Relaxed surfaces of Lu2Co2I (P-6m2)

Miller indices refer to the conventional cell with roughly a = 3.9 Å, c = 8.3 Å. A slab's termination, or an adsorbate's site, needn't be the most stable one. Unless it was free, the lattice is the bulk crystal's, which may come from another functional.

A (0001) slab (4 Co, 2 I and 4 Lu atoms, net moment 5.7 μB), relaxed in r2SCAN with the first 4 atoms held:
10
Lattice="3.947 0 0 -1.9735 3.4182 0 0 0 29.3833" pbc="T T F"
Co 1.974 1.139 11.767
Co 0 2.279 11.767
Lu 0 0 13.47
I 0 2.279 15.913
I 0 2.279 7.824
Lu 0 0 9.922
Lu 0 0 18.313
Co 1.974 1.139 19.958
Co 0 2.279 20.113
Lu 0 0 21.691

A (11-22) slab (12 Co, 6 I and 12 Lu atoms, net moment 14.3 μB), relaxed in r2SCAN:
30
Lattice="6.8364 0 0 0 9.1845 0 0 0 25.6141" pbc="T T F"
Lu 6.788 5.946 7.836
I 5.742 3.003 8.088
Co 2.274 7.353 8.437
Co 4.583 7.433 8.468
Lu 0.001 8.993 9.154
Lu 3.457 5.124 9.387
I 2.266 2.116 10.037
Co 1.136 6.697 10.206
Co 5.696 6.685 10.214
Lu 3.401 8.238 10.781
Lu 0.013 4.246 11.18
I 5.686 1.232 11.893
Co 2.281 5.818 11.934
Co 4.547 5.78 11.925
Lu 6.824 7.339 12.717
Lu 3.405 3.397 12.897
I 2.267 0.319 13.721
Co 5.699 4.917 13.68
Co 1.129 4.956 13.689
Lu 3.431 6.49 14.434
Lu 6.82 2.498 14.833
Co 4.554 4.039 15.408
Co 2.278 4.051 15.4
I 5.685 8.62 15.577
Lu 0.039 5.612 16.228
Lu 3.419 1.743 16.46
Co 1.165 3.303 17.146
Co 5.692 3.383 17.177
I 2.324 7.733 17.527
Lu 3.37 4.79 17.778

A (0001) slab (8 Co, 4 I and 8 Lu atoms, net moment 10.9 μB), relaxed in r2SCAN:
20
Lattice="3.947 0 0 0 6.8364 0 0 0 31.8262" pbc="T T F"
I 1.974 5.681 7.8
Lu 1.974 3.522 10.101
Lu 0 6.746 10.076
Co 0 2.271 11.566
Co 1.974 1.139 11.764
Co 0 4.554 11.837
Co 1.974 5.702 11.904
Lu 0 0.039 13.5
Lu 1.974 3.372 13.473
I 0 2.296 15.87
I 1.974 5.714 15.956
Lu 1.974 3.457 18.326
Lu 0 6.79 18.353
Co 0 2.284 19.922
Co 1.974 1.136 19.989
Co 0 4.557 20.063
Co 1.974 5.689 20.26
Lu 0 0.103 21.725
Lu 1.974 3.328 21.75
I 0 2.263 24.026
